Relaxed structures: amorphous SiO2/HfO2 with an oxide layer of 75% Be and 25% Dy

Each slab has the added oxide between SiO2 below and HfO2 above. Learned potentials melted, quenched and relaxed it. DFT then relaxed only its middle, for up to 12 steps.

A slab (Be6Dy2Hf24O105Si24), relaxed in r2SCAN:
161
Lattice="10.5 0 0 0 10.5 0 0 0 28" pbc="T T F"
O 2.996 5.014 5.205
O 5.246 6.572 5.546
O 5.366 3.873 5.606
Si 4.455 5.193 5.908
O 7.318 8.254 6.141
O 0.257 4.085 6.17
O 7.016 1.911 6.345
Si 1.819 4.564 6.273
O 10.146 8.079 6.495
Si 5.887 7.631 6.631
O 3.101 0.407 6.726
O 2.465 3.141 6.794
Si 5.922 2.995 6.866
O 1.563 6.036 6.936
O 4.772 8.794 6.884
Si 8.675 8.676 6.978
O 8.685 10.321 7.027
O 2.119 8.527 7.312
Si 8.118 1.306 7.379
Si 0.922 7.451 7.375
Si 3.167 1.871 7.474
O 9.255 2.443 7.49
Si 3.418 9.474 7.459
O 4.739 2.2 7.622
Si 10.026 3.853 7.623
O 4.248 5.209 7.566
O 6.521 4.073 7.957
O 9.201 5.213 8.023
O 6.17 6.789 8.004
O 8.483 7.932 8.404
Si 5.619 5.339 8.476
O 7.323 1.287 8.793
O 0.644 3.569 8.777
O 2.486 1.594 8.93
Si 9.276 6.598 8.922
O 0.328 7.123 8.869
O 3.622 9.763 9.062
Si 2.769 0.327 9.936
O 5.284 5.337 10.017
Si 8.089 1.618 10.194
O 8.916 3.038 10.206
Si 0.021 3.423 10.309
O 8.822 6.32 10.447
O 1.317 10.223 10.434
O 9.239 0.497 10.543
O 0.733 2.182 11.049
Si 0.219 0.655 11.194
O 6.869 1.578 11.209
O 0.201 4.736 11.227
O 3.561 0.584 11.331
Si 5.107 5.04 11.577
Si 9.786 5.994 11.738
O 5.083 3.448 11.828
O 3.772 5.761 12.128
O 0.101 7.262 12.226
Si 6.174 2.393 12.417
O 6.339 5.685 12.355
O 5.141 9.188 12.462
Si 4.352 0.056 12.639
O 0.216 0.281 12.781
O 8.83 5.464 12.994
O 5.308 1.249 13.209
Be 6.438 8.923 13.169
O 7.277 3.035 13.33
Si 7.372 6.016 13.512
Dy 1.026 8.717 13.462
O 7.365 7.641 13.572
Si 3.314 5.727 13.679
O 7.51 9.938 13.661
Be 10.257 1.353 13.846
O 2.385 4.401 13.819
O 0.293 2.791 13.921
O 3.265 10.402 13.939
Be 8.428 8.732 13.985
O 2.534 7.077 14.102
Si 1.174 3.859 14.725
O 4.554 5.531 14.69
O 9.725 8.759 14.722
O 9.1 1.285 14.805
Dy 8.678 3.53 14.847
O 7.173 5.405 15.017
O 0.11 5 15.18
Si 4.016 0.131 15.397
Hf 7.383 0.502 15.364
O 5.384 9.717 15.358
Be 2.258 7.442 15.599
O 1.559 8.809 15.599
O 4.213 1.732 15.703
Be 3.382 3.021 15.879
O 7.026 2.381 16.001
O 1.884 3.246 16.077
Hf 5.537 5.636 16.401
O 1.76 6.496 16.703
Hf 10.409 9.054 16.71
O 8.479 10.049 16.774
O 4.168 3.904 16.904
O 4.141 7.221 16.913
O 3.446 10.156 16.859
O 9.484 3.702 17.054
O 6.638 7.216 17.145
O 9.545 7.201 17.108
Hf 0.054 5.467 17.185
O 0.606 0.336 17.4
O 6.119 0.347 17.374
Hf 5.308 8.88 17.433
Hf 5.582 2.38 17.452
O 6.557 4.346 17.695
Be 0.233 1.602 18.182
O 1.456 8.66 18.409
Hf 2.746 7.002 18.46
Hf 2.345 10.468 18.533
Hf 7.793 0.17 18.63
Hf 8.207 3.598 18.564
Hf 2.787 3.675 18.601
Hf 8.116 7.405 18.564
O 1.39 5.166 18.7
O 1.585 2.032 18.759
O 4.138 2.039 18.936
O 6.925 2.053 18.93
O 6.722 8.944 18.93
O 9.396 1.788 18.954
O 9.054 5.489 18.97
O 3.972 8.893 19.004
O 9.272 9.016 19.002
O 3.983 5.413 19.058
O 2.879 0.186 20.676
O 8.13 0.186 20.665
O 2.88 3.665 20.674
O 8.131 3.663 20.667
O 2.893 7.175 20.671
O 8.144 7.175 20.662
O 0.16 0.177 20.872
O 5.408 0.176 20.871
O 0.16 3.67 20.872
O 5.409 3.67 20.871
O 0.171 7.173 20.862
O 5.419 7.174 20.859
Hf 9.556 5.421 21.149
Hf 9.556 8.924 21.147
Hf 4.292 1.924 21.162
Hf 9.544 1.922 21.155
Hf 4.304 5.423 21.153
Hf 4.304 8.924 21.155
Hf 6.893 7.173 22.247
Hf 1.634 0.174 22.263
Hf 6.887 0.175 22.254
Hf 1.635 3.67 22.262
Hf 6.887 3.67 22.255
Hf 1.642 7.172 22.256
O 2.93 1.925 22.644
O 8.181 1.924 22.634
O 2.938 5.422 22.626
O 8.188 5.422 22.617
O 2.938 8.925 22.627
O 8.189 8.926 22.616
O 0.486 1.922 22.685
O 5.739 1.924 22.684
O 0.497 5.426 22.68
O 5.748 5.428 22.675
O 0.496 8.92 22.678
O 5.75 8.921 22.677

A slab (Be6Dy2Hf24O105Si24), relaxed in r2SCAN:
161
Lattice="10.5 0 0 0 10.5 0 0 0 28" pbc="T T F"
O 10.183 8.895 5.22
O 0.717 1.18 5.444
O 9.416 6.224 5.492
O 10.373 3.712 5.569
O 7.665 4.291 5.841
O 4.187 0.811 5.938
Si 0.645 10.102 5.916
O 5.076 3.48 5.983
Si 9.2 7.764 5.986
O 7.568 8.087 6.04
O 2.51 2.918 6.12
Si 9.216 4.729 6.145
O 2.205 9.547 6.071
Si 0.905 2.618 6.246
O 4.89 8.663 6.394
Si 3.995 2.358 6.512
Si 6.223 4.49 6.589
O 5.842 6.102 6.551
Si 3.746 9.859 6.612
Si 6.169 7.696 6.849
O 10.27 10.38 7.249
O 9.73 7.758 7.521
O 9.373 4.705 7.776
O 0.59 2.769 7.866
O 4.166 2.169 8.133
O 6.368 3.982 8.117
O 3.679 10.112 8.232
Si 9.988 9.17 8.263
O 6.127 0.39 8.414
O 6.428 7.874 8.473
Si 10.389 3.931 8.788
Si 4.596 0.791 8.895
O 0.977 9.071 8.883
O 8.571 9.499 8.94
Si 7.241 10.268 9.498
Si 6.136 4.494 9.706
O 0.701 4.909 9.765
O 9.544 2.986 9.864
Si 7.015 7.53 9.941
O 6.321 6.07 10.113
O 7.769 1.061 10.266
O 4.562 0.944 10.439
O 4.667 4.185 10.352
Si 1.402 9.36 10.429
O 8.549 7.187 10.471
O 6.696 9.063 10.538
O 7.196 3.667 10.576
O 2.941 8.835 10.714
Si 8.292 2.504 10.765
O 1.273 0.357 10.947
O 0.357 8.385 11.219
Si 0.904 4.809 11.398
O 2.482 5.147 11.549
Si 9.669 7.404 11.617
Si 3.821 4.25 11.747
Si 4.525 1.474 11.94
O 3.405 2.655 12.027
O 10.471 6.027 12.107
Si 3.673 8.981 12.135
O 0.551 3.509 12.211
O 5.914 2.021 12.431
O 8.518 2.218 12.371
O 4.846 7.952 12.47
O 4.137 0.038 12.639
Dy 0.839 1.423 12.71
O 4.533 4.944 13.031
O 8.959 8.013 12.959
Be 4.662 6.59 13.348
O 2.531 9.003 13.303
Si 7.229 1.83 13.421
O 10.229 10.342 13.589
O 7.224 0.308 13.909
Be 2.104 7.803 14.102
Si 9.788 8.94 14.098
O 5.989 6.572 14.239
O 3.132 6.697 14.205
Be 3.334 10.134 14.172
O 8.667 5.257 14.335
Dy 6.448 8.775 14.282
O 2.277 0.79 14.441
O 7.083 2.993 14.521
O 0.55 7.851 14.459
O 3.564 2.988 14.733
Hf 10.387 5.88 14.661
Hf 6.81 4.939 15.029
O 4.499 9.542 15.044
O 1.263 4.563 15.133
Hf 3.401 4.933 15.153
O 8.725 8.861 15.322
Si 2.833 1.834 15.53
O 5.075 4.681 16.198
O 1.797 2.504 16.621
O 6.446 8.482 16.608
O 3.674 1.002 16.653
O 10.273 6.091 16.673
O 7.414 5.743 16.773
O 9.874 0.412 16.912
O 6.478 0.507 16.941
O 2.718 5.693 16.963
Hf 4.739 9.666 17.049
Hf 8.177 9.883 17.044
Hf 0.962 4.382 17.314
O 2.789 8.94 17.255
O 9.555 3.555 17.567
Be 5.312 4.296 17.787
Be 8.127 4.53 17.759
O 6.895 3.564 17.902
Be 1.592 9.502 18.049
Hf 6.559 6.97 18.208
O 8.39 8.315 18.333
Hf 10.11 1.72 18.366
Hf 2.94 1.859 18.444
O 4.535 3.014 18.366
Hf 2.92 7.13 18.36
O 4.774 8.044 18.409
Hf 6.288 1.795 18.461
Hf 9.94 7.005 18.471
O 1.021 8.207 18.61
O 1.358 0.364 18.782
O 8.229 0.78 18.845
O 5.056 5.581 18.754
O 4.66 0.42 18.89
O 1.282 3.011 18.863
O 1.141 5.688 18.912
O 8.345 5.66 18.94
O 3.008 1.608 20.528
O 6.508 1.606 20.529
O 10.014 1.61 20.53
O 3.007 6.858 20.527
O 6.511 6.855 20.524
O 10.019 6.86 20.528
O 3.005 4.33 20.725
O 6.507 4.328 20.721
O 10.008 4.331 20.721
O 3.01 9.581 20.728
O 6.508 9.578 20.722
O 10.01 9.581 20.727
Hf 1.26 0.196 21.014
Hf 4.758 0.194 21.013
Hf 8.258 0.193 21.014
Hf 1.257 5.448 21.011
Hf 4.756 5.443 21.007
Hf 8.257 5.443 21.009
Hf 3.004 2.858 22.114
Hf 6.505 2.857 22.113
Hf 10.008 2.86 22.114
Hf 3.009 8.107 22.113
Hf 6.508 8.104 22.111
Hf 10.011 8.109 22.116
O 1.258 1.566 22.487
O 4.756 1.561 22.486
O 8.254 1.562 22.485
O 1.254 4.008 22.54
O 4.757 4.003 22.535
O 8.256 4.004 22.536
O 1.258 6.814 22.487
O 4.76 6.809 22.48
O 8.259 6.811 22.48
O 1.26 9.256 22.544
O 4.76 9.251 22.538
O 8.257 9.253 22.539

A slab (Be6Dy2Hf24O105Si24), relaxed in r2SCAN:
161
Lattice="10.5 0 0 0 10.5 0 0 0 28" pbc="T T F"
O 1.71 0.561 5.424
O 2.025 3.406 5.552
O 2.77 6.049 5.814
O 9.518 6.581 5.804
O 8.828 3.955 5.863
O 4.935 7.755 5.927
O 2.35 8.626 5.932
O 10.242 9.147 5.898
Si 1.447 2 6.145
O 10.325 1.927 6.268
Si 1.227 9.735 6.267
O 7.623 1.511 6.373
Si 3.375 7.465 6.382
Si 2.111 4.739 6.528
O 7.717 8.217 6.479
Si 8.882 2.516 6.64
Si 9.522 5.212 6.646
Si 9.323 7.994 6.586
Si 6.15 8.318 6.898
O 0.576 4.932 7.026
O 5.924 9.937 6.991
Si 6.875 0.625 7.539
O 2.175 1.933 7.602
O 3.033 4.495 7.823
O 1.116 10.161 7.857
O 8.635 5.38 8.014
O 3.365 7.484 8.008
O 9.944 7.774 8.092
O 8.842 2.826 8.238
O 5.944 7.46 8.278
O 8.086 10.448 8.384
O 5.98 1.523 8.531
Si 1.67 0.915 8.755
Si 8.258 4.146 8.989
Si 4.543 7.228 9.097
O 6.67 3.954 9.212
Si 3.388 4.471 9.376
O 2.93 0.176 9.572
Si 5.764 2.677 9.637
O 4.239 3.136 9.597
Si 9.976 7.96 9.727
O 0.961 1.834 9.826
O 4.309 5.77 9.752
Si 8.365 0.002 10.032
O 9.649 9.49 10.138
O 2.027 4.283 10.245
O 0.972 7.538 10.255
O 4.273 8.338 10.261
O 9.054 4.134 10.365
O 8.945 1.445 10.519
Si 3.518 9.753 10.737
O 8.982 7.105 10.767
Si 1.597 2.868 10.935
O 7.105 10.17 10.94
O 6.115 2.172 11.12
Si 9.284 2.808 11.268
Be 6.037 0.55 11.718
O 2.769 2.276 11.816
Si 1.543 7.715 11.776
O 2.324 9.191 11.767
O 4.613 10.238 11.813
O 0.268 2.976 11.88
O 2.694 6.803 12.397
Si 9.208 6.903 12.377
O 8.299 2.928 12.54
Be 6.711 2.582 12.566
O 9.176 5.333 12.736
O 0.163 7.666 12.739
Dy 4.227 8.178 13.107
Be 2.311 2.195 13.218
O 6.308 1.234 13.259
O 8.244 7.63 13.5
O 6.685 4.074 13.558
Si 8.447 4.239 13.749
O 1.704 0.887 13.839
O 4.112 4.476 13.878
O 5.79 6.611 13.938
O 1.762 3.374 14.131
Si 5.526 5.014 14.295
Be 2.722 4.512 14.432
Be 7.289 6.858 14.572
O 9.419 3.292 14.672
O 2.429 8.301 14.712
O 4.559 9.907 14.696
O 8.194 10.361 14.845
Hf 6.334 0.435 15.024
Hf 0.492 2.12 15.05
O 8.16 5.46 14.978
Dy 9.48 8.787 15.022
Hf 2.657 10.372 15.329
O 2.424 5.54 15.61
Si 2.035 7.115 15.746
O 5.805 4.897 15.915
O 0.474 10.325 15.86
O 2.347 1.801 16.124
O 5.975 2.045 16.163
O 0.463 7.276 16.166
O 7.209 7.407 16.192
Be 5.621 3.545 16.692
Hf 7.757 5.327 16.95
O 10.205 2.079 16.955
O 3.055 7.368 17.021
O 6.782 10.272 17.135
O 3.17 10.311 17.304
O 4.207 3.557 17.405
O 9.676 4.892 17.541
O 9.129 8.919 17.481
O 7.034 3.63 17.718
Hf 10.346 0.059 17.793
Hf 3.222 5.294 17.816
Hf 6.986 8.429 17.914
Hf 3.117 1.917 17.973
Hf 6.74 1.6 18.065
Hf 10.329 7.28 18.153
O 1.86 3.692 18.251
Hf 10.482 3.324 18.424
O 1.045 8.954 18.419
O 8.275 6.686 18.546
Hf 3.232 8.71 18.488
O 5.146 8.726 18.499
O 8.608 1.001 18.706
O 4.913 1.208 18.747
O 4.745 6.021 18.716
O 1.474 6.224 18.726
O 1.306 1.171 18.761
O 3.181 2.347 20.325
O 6.681 2.355 20.33
O 10.175 2.351 20.319
O 3.189 7.596 20.32
O 6.696 7.603 20.324
O 10.18 7.597 20.315
O 3.186 5.069 20.521
O 6.685 5.075 20.527
O 10.184 5.069 20.517
O 3.188 10.32 20.512
O 6.686 10.324 20.52
O 10.182 10.324 20.509
Hf 1.433 0.936 20.798
Hf 4.936 0.939 20.811
Hf 8.434 0.943 20.805
Hf 1.435 6.182 20.802
Hf 4.936 6.187 20.81
Hf 8.438 6.19 20.806
Hf 3.181 3.598 21.913
Hf 6.683 3.604 21.917
Hf 10.181 3.599 21.909
Hf 3.187 8.85 21.903
Hf 6.691 8.852 21.909
Hf 10.186 8.851 21.899
O 1.426 2.302 22.274
O 4.929 2.305 22.287
O 8.434 2.309 22.282
O 1.433 4.745 22.337
O 4.93 4.748 22.341
O 8.435 4.753 22.338
O 1.435 7.554 22.269
O 4.941 7.555 22.279
O 8.445 7.559 22.281
O 1.437 9.996 22.324
O 4.936 9.996 22.333
O 8.439 10.002 22.331

A slab (Be6Dy2Hf24O105Si24), relaxed in r2SCAN:
161
Lattice="10.5 0 0 0 10.5 0 0 0 28" pbc="T T F"
O 8.546 9.016 5.101
O 9.991 1.163 5.298
O 8.214 6.169 5.331
O 1.482 3.083 5.727
O 9.409 3.753 5.744
O 6.736 4.058 5.927
Si 7.879 7.685 5.865
Si 9.007 10.452 5.853
O 2.165 5.665 6.01
O 6.249 7.796 6.02
O 7.59 0.715 6.07
Si 10.462 2.546 6.088
Si 8.198 4.75 6.174
O 4.088 3.887 6.348
O 3.49 7.952 6.314
Si 2.477 4.132 6.495
O 5.176 10.099 6.536
Si 4.969 8.501 6.758
Si 2.273 7.023 6.909
Si 5.566 3.624 6.976
O 0.841 7.789 6.958
Si 6.334 0.602 7.088
O 9.816 9.944 7.178
O 5.664 2.043 7.288
O 8.616 7.689 7.303
O 10.492 2.224 7.67
Si 10.016 8.405 7.679
O 8.33 4.993 7.791
O 2.137 4.033 8.08
O 4.992 8.235 8.347
O 5.89 4.426 8.375
O 2.608 6.528 8.434
O 6.987 0.029 8.453
Si 1.188 2.804 8.747
Si 7.31 4.896 9.055
O 1.978 1.391 9.203
O 10.072 8.35 9.294
O 2.039 9.032 9.334
O 4.226 10.344 9.628
O 7.183 6.387 9.733
Si 2.404 7.446 9.768
Si 4.772 8.823 9.796
Si 2.592 0.019 9.873
Si 7.133 0.028 10.049
O 0.648 3.697 9.997
O 7.502 3.78 10.221
O 8.646 10.258 10.371
O 1.343 6.497 10.518
O 6.316 8.954 10.51
O 3.838 7.744 10.555
Si 9.589 8.989 10.704
O 6.611 1.305 10.817
Si 1.229 4.915 10.976
Si 7.154 7.326 11.046
Si 6.651 2.891 11.346
O 5.05 3.243 11.346
O 2.746 4.509 11.352
O 8.606 7.893 11.411
O 2.517 10.467 11.463
O 0.139 9.622 11.693
O 0.114 5.011 12.117
O 6.335 6.766 12.243
Si 3.863 3.819 12.307
Si 1.541 9.722 12.569
O 7.297 3.053 12.77
O 1.792 8.177 12.932
O 3.078 2.748 13.242
O 4.571 4.887 13.306
Be 5.817 5.834 13.331
Si 10.435 5.22 13.721
O 1.656 0.177 13.819
Be 7.971 3.513 14.085
O 8.947 4.737 14.105
Be 1.927 3.188 14.243
Be 1.044 7.792 14.201
O 10.36 6.787 14.252
O 1.173 4.478 14.406
O 4.178 8.936 14.698
Dy 3.481 0.874 14.776
O 6.365 5.643 14.765
Be 5.641 9.291 15.019
O 6.851 8.45 15.292
O 1.927 2.257 15.442
O 4.823 2.703 15.444
O 7.694 2.857 15.44
O 3.483 6.318 15.398
Dy 8.309 6.573 15.435
Hf 4.759 4.72 15.532
O 1.712 8.429 15.49
Si 3.269 7.899 15.559
O 5.668 0.168 15.777
Hf 6.435 1.927 16.489
O 8.739 8.134 17.006
O 3.003 0.438 17.1
O 9.334 5.506 17.092
O 3.035 4.145 17.177
O 3.435 8.121 17.182
Hf 6.991 9.1 17.227
O 7.822 0.496 17.27
O 5.809 4.572 17.314
Hf 1.751 2.195 17.35
O 0.412 0.695 17.588
O 0.828 7.362 17.604
Hf 1.528 9.283 17.617
O 6.138 7.248 17.693
Hf 1.357 5.473 17.792
O 0.448 3.574 17.915
O 5.328 2.14 18.348
Be 6.433 5.831 18.343
O 5.388 9.489 18.641
Hf 9.2 0.411 18.733
Hf 9.182 4.253 18.705
Hf 9.529 7.44 18.724
Hf 4.159 0.532 18.798
Hf 4.326 4.044 18.755
Hf 4.467 7.584 18.838
O 0.032 9.234 18.993
O 8.437 2.349 19.126
O 2.795 5.834 19.133
O 2.844 2.285 19.175
O 7.858 5.799 19.183
O 8.026 9.235 19.216
O 2.783 9.357 19.24
O 0.062 5.673 19.34
O 5.254 5.745 19.389
O 3.932 0.547 20.86
O 9.184 0.549 20.869
O 3.931 4.051 20.862
O 9.181 4.052 20.869
O 3.933 7.55 20.861
O 9.183 7.548 20.868
O 1.404 0.554 21.06
O 6.656 0.556 21.06
O 1.403 4.054 21.057
O 6.655 4.055 21.061
O 1.405 7.553 21.059
O 6.657 7.555 21.062
Hf 2.518 2.305 21.345
Hf 2.519 5.804 21.345
Hf 2.52 9.304 21.346
Hf 7.77 2.305 21.352
Hf 7.771 5.805 21.354
Hf 7.772 9.305 21.353
Hf 5.183 0.553 22.446
Hf 5.184 4.054 22.446
Hf 5.184 7.554 22.447
Hf 10.436 0.553 22.452
Hf 10.436 4.053 22.451
Hf 10.436 7.553 22.451
O 3.889 2.302 22.816
O 9.14 2.305 22.825
O 3.89 5.805 22.817
O 9.141 5.805 22.828
O 3.89 9.302 22.819
O 9.142 9.301 22.826
O 1.082 2.305 22.873
O 6.33 2.304 22.874
O 1.083 5.803 22.872
O 6.33 5.803 22.874
O 1.082 9.305 22.872
O 6.33 9.306 22.873

A slab (Be6Dy2Hf24O105Si24), relaxed in r2SCAN:
161
Lattice="10.5 0 0 0 10.5 0 0 0 28" pbc="T T F"
O 1.194 2.421 5.24
O 9.444 0.815 5.599
O 1.853 4.984 5.622
O 3.773 2.955 5.665
O 1.628 7.661 5.717
O 3.962 6.274 5.944
O 5.391 8.342 5.873
O 7.312 9.922 5.898
O 5.031 0.62 6.014
Si 2.246 3.444 5.957
O 1.341 10.381 6.018
Si 0.433 1.247 6.061
O 9.752 8.802 6.188
Si 2.404 6.354 6.312
O 6.418 5.698 6.445
Si 0.856 8.887 6.456
Si 5.823 9.786 6.487
Si 8.786 10.09 6.451
Si 4.861 2.137 6.572
O 6.269 3.005 6.584
Si 5.295 6.881 6.587
Si 6.443 4.4 7.437
O 0.125 1.775 7.565
O 2.088 3.343 7.556
O 2.34 6.485 7.941
O 4.353 1.982 8.123
O 1.108 8.76 8.053
O 5.719 9.681 8.116
O 8.699 10.322 8.066
O 5.27 7.155 8.189
O 5.158 4.375 8.432
Si 0.986 2.712 8.545
O 7.704 4.504 8.468
Si 1.553 7.498 8.955
Si 5.941 8.342 9.045
O 0.121 3.906 9.192
Si 4.588 3.108 9.276
O 7.529 8.342 9.394
Si 8.297 9.801 9.531
O 0.477 6.546 9.707
O 1.552 2.017 9.887
Si 7.835 4.393 10.132
O 2.557 7.944 10.137
O 7.245 0.332 10.199
O 3.397 3.729 10.168
Si 0.148 5.073 10.284
O 5.517 2.356 10.353
O 5.103 8.612 10.364
O 9.603 9.749 10.454
O 8.02 2.829 10.555
O 9.109 5.18 10.76
Si 6.884 1.725 10.902
Si 2.172 3.072 10.991
O 6.552 4.993 10.958
Si 3.684 8.557 11.105
O 1.22 4.393 11.361
O 3.192 10.031 11.526
Si 9.963 9.789 12.048
O 2.632 2.107 12.199
O 0.713 0.332 12.252
O 4.1 7.544 12.347
Si 2.306 0.52 12.462
O 6.699 1.421 12.499
O 10.392 8.341 12.478
Si 6.183 5.146 12.554
O 4.608 4.902 12.863
Be 3.679 6.106 12.855
O 8.661 10.28 12.888
Be 5.658 7.856 12.976
O 6.163 9.254 12.963
O 6.602 6.618 13.133
Si 7.097 10.484 13.272
O 7.109 4.168 13.473
Be 0.408 7.646 13.666
Be 1.048 5.318 13.841
O 2.481 6.014 13.809
O 2.787 0.191 13.973
O 10.346 6.249 13.973
O 1.269 3.836 14.139
O 1.622 8.337 14.479
O 8.958 2.381 14.644
Be 2.816 7.32 14.624
Dy 8.306 5.79 14.749
O 6.826 0.506 14.794
Hf 7.04 2.657 14.9
O 4.251 7.433 15.097
Si 1.935 9.86 15.078
Dy 3.236 4.123 15.193
O 0.597 0.257 15.328
Hf 0.147 2.88 15.478
O 5.042 2.826 15.655
O 7.4 4.259 16.12
O 2.075 2.488 16.233
O 10.08 4.655 16.169
O 8.481 9.526 16.228
O 7.209 6.936 16.294
Be 7.098 10.39 16.255
O 2.721 9.528 16.439
O 2.297 5.348 16.742
Hf 5.24 7.565 16.773
O 7.125 1.517 17.023
Hf 10.079 10.356 17.029
O 6.241 9.332 17.171
O 10.117 1.913 17.343
O 5.11 5.514 17.327
O 0.285 8.562 17.3
Hf 5.185 2.31 17.579
O 3.882 0.947 17.939
Hf 7.231 5.289 17.878
Hf 0.014 5.294 18.021
Hf 7.981 8.437 17.965
Hf 2.193 2 18.123
O 8.952 6.598 18.074
O 3.733 7.553 18.138
Hf 2.058 8.731 18.153
O 3.704 3.476 18.315
Hf 3.308 5.503 18.395
Hf 8.45 2.094 18.526
O 8.908 4.04 18.481
O 8.632 10.453 18.61
O 1.286 0.133 18.659
O 6.537 3.416 18.738
O 6.534 7.156 18.737
O 1.195 3.75 18.773
O 1.39 6.795 18.771
O 4.947 1.845 20.355
O 10.197 1.846 20.353
O 4.946 5.347 20.353
O 10.195 5.348 20.352
O 4.945 8.845 20.352
O 10.196 8.848 20.351
O 2.225 1.839 20.549
O 7.474 1.84 20.55
O 2.224 5.337 20.549
O 2.224 8.839 20.549
O 7.474 8.839 20.548
O 7.475 5.338 20.551
Hf 1.111 0.089 20.838
Hf 6.361 0.088 20.837
Hf 1.112 3.589 20.837
Hf 6.362 3.59 20.838
Hf 1.112 7.089 20.835
Hf 6.362 7.089 20.837
Hf 3.697 1.838 21.939
Hf 8.948 1.839 21.939
Hf 3.696 5.338 21.938
Hf 8.948 5.339 21.937
Hf 3.697 8.837 21.937
Hf 8.947 8.839 21.938
O 4.993 0.09 22.309
O 10.243 0.094 22.311
O 4.992 3.593 22.31
O 10.243 3.594 22.307
O 4.992 7.093 22.31
O 10.243 7.094 22.308
O 2.552 0.088 22.363
O 7.802 0.089 22.362
O 2.551 3.587 22.363
O 7.802 3.589 22.366
O 2.552 7.087 22.361
O 7.803 7.089 22.363

A slab (Be6Dy2Hf24O105Si24), relaxed in r2SCAN:
161
Lattice="10.5 0 0 0 10.5 0 0 0 28" pbc="T T F"
O 4.05 3.231 5.278
O 6.595 4.036 5.35
O 1.349 4.02 5.53
O 7.47 6.649 5.541
O 6.12 1.372 5.687
O 5.039 7.69 5.696
O 3.249 5.728 5.761
Si 5.555 2.891 5.862
O 9.084 4.483 5.949
O 6.96 9.418 5.897
Si 2.902 4.169 6.01
Si 7.578 5.099 6.115
Si 6.583 7.89 6.177
O 8.576 0.774 6.369
Si 0.034 3.964 6.515
Si 3.808 7.034 6.525
Si 7.029 0.372 6.623
O 2.605 8.134 6.634
O 0.008 2.388 6.902
O 0.534 10.145 6.866
Si 9.966 0.881 7.179
O 5.448 2.96 7.469
Si 1.488 8.949 7.52
O 2.979 3.756 7.601
O 6.995 5.216 7.65
O 0.316 5.029 7.706
O 6.71 7.757 7.801
O 4.504 6.445 7.899
O 0.514 7.755 8.076
O 6.599 0.377 8.248
Si 4.164 3.02 8.426
Si 6.077 6.374 8.368
O 2.411 9.719 8.606
O 9.461 0.794 8.709
Si 0.559 6.25 8.717
O 3.743 1.508 8.834
O 2.045 5.998 9.325
Si 2.595 0.57 9.507
O 1.278 1.528 9.456
Si 6.783 0.277 9.817
O 4.723 3.495 9.861
O 6.21 6.293 9.964
O 10.058 6.399 10.033
Si 10.3 1.28 10.055
O 6.898 1.858 10.337
O 7.862 9.738 10.336
O 5.426 10.345 10.621
O 9.798 2.725 10.695
Si 2.675 6.418 10.769
O 3.066 7.939 10.824
Si 5.753 2.821 10.923
O 2.828 0.142 11.021
O 3.957 5.513 11.162
O 10.267 0.217 11.252
Si 5.567 5.596 11.262
O 6.332 4.174 11.548
Be 3.103 9.255 11.545
Si 10.383 6.169 11.609
O 1.464 5.936 11.812
O 9.41 4.976 12.089
Dy 8.824 9.565 12.129
Si 5.304 0.189 12.191
O 4.998 1.939 12.2
Si 9.519 3.34 12.158
O 5.893 6.377 12.64
O 10.128 7.541 12.638
O 4.312 9.544 12.773
O 6.756 0.17 12.962
O 8.281 2.648 12.984
O 2.134 8.338 13.23
O 0.145 3.116 13.349
Be 4.528 2.726 13.636
Be 7.638 1.265 13.701
Be 3.595 8.457 13.723
O 4.565 4.241 13.823
Si 0.814 7.742 13.883
O 9.137 0.451 13.994
Si 5.192 5.73 13.977
O 4.167 6.984 14.387
O 4.187 1.498 14.596
Hf 9.527 2.493 14.809
O 0.824 6.474 14.847
Be 10.356 10.478 14.753
O 0.41 9.046 14.947
O 6.338 5.689 15.12
O 7.431 1.959 15.164
O 3.575 9.235 15.267
O 0.454 1.189 15.519
Si 4.031 0.283 15.58
Be 4.067 7.662 15.778
O 10.415 3.51 16.497
O 5.334 0.148 16.609
Dy 1.305 5.542 16.738
O 2.857 0.534 16.765
O 2.822 7.284 16.772
O 5.272 7.595 16.813
Hf 1.55 9.004 16.823
O 5.36 3.717 16.871
O 7.876 3.873 16.919
Hf 6.677 2.14 16.999
O 2.54 3.641 17.007
Hf 6.563 5.484 17.019
O 7.855 0.189 17.084
O 7.812 7.291 17.061
Hf 1.297 2.026 17.222
Hf 6.699 9.014 17.399
O 0.278 7.709 17.486
O 0.441 10.389 17.755
Hf 3.989 3.776 18.396
Hf 9.229 3.803 18.408
O 10.368 5.417 18.412
Hf 9.2 0.409 18.543
O 5.165 5.582 18.517
Hf 9.192 7.091 18.507
Hf 3.974 7.244 18.495
Hf 4.062 0.314 18.559
O 5.183 1.942 18.573
O 10.396 2.143 18.679
O 7.873 2.072 18.85
O 2.701 9.054 18.765
O 5.349 9.144 18.849
O 7.883 5.485 18.947
O 2.699 5.589 18.907
O 2.641 1.928 18.955
O 8.191 9.011 18.952
O 3.827 0.283 20.599
O 9.075 0.284 20.593
O 3.824 3.78 20.6
O 9.074 3.781 20.595
O 3.822 7.278 20.594
O 9.071 7.279 20.588
O 1.297 0.283 20.793
O 6.544 0.279 20.79
O 1.294 3.781 20.794
O 6.543 3.778 20.793
O 1.291 7.281 20.783
O 6.542 7.28 20.782
Hf 2.411 2.032 21.084
Hf 7.66 2.03 21.077
Hf 2.408 5.532 21.078
Hf 7.658 5.53 21.072
Hf 2.408 9.03 21.075
Hf 7.658 9.029 21.07
Hf 5.072 0.277 22.184
Hf 10.321 0.279 22.181
Hf 5.072 3.779 22.185
Hf 10.319 3.78 22.183
Hf 5.071 7.278 22.178
Hf 10.319 7.28 22.175
O 9.023 9.031 22.545
O 0.965 2.031 22.608
O 3.774 2.033 22.564
O 6.216 2.027 22.604
O 9.022 2.032 22.555
O 0.963 5.533 22.602
O 3.772 5.533 22.555
O 6.216 5.531 22.599
O 9.021 5.535 22.551
O 0.966 9.027 22.6
O 3.774 9.028 22.55
O 6.217 9.026 22.6
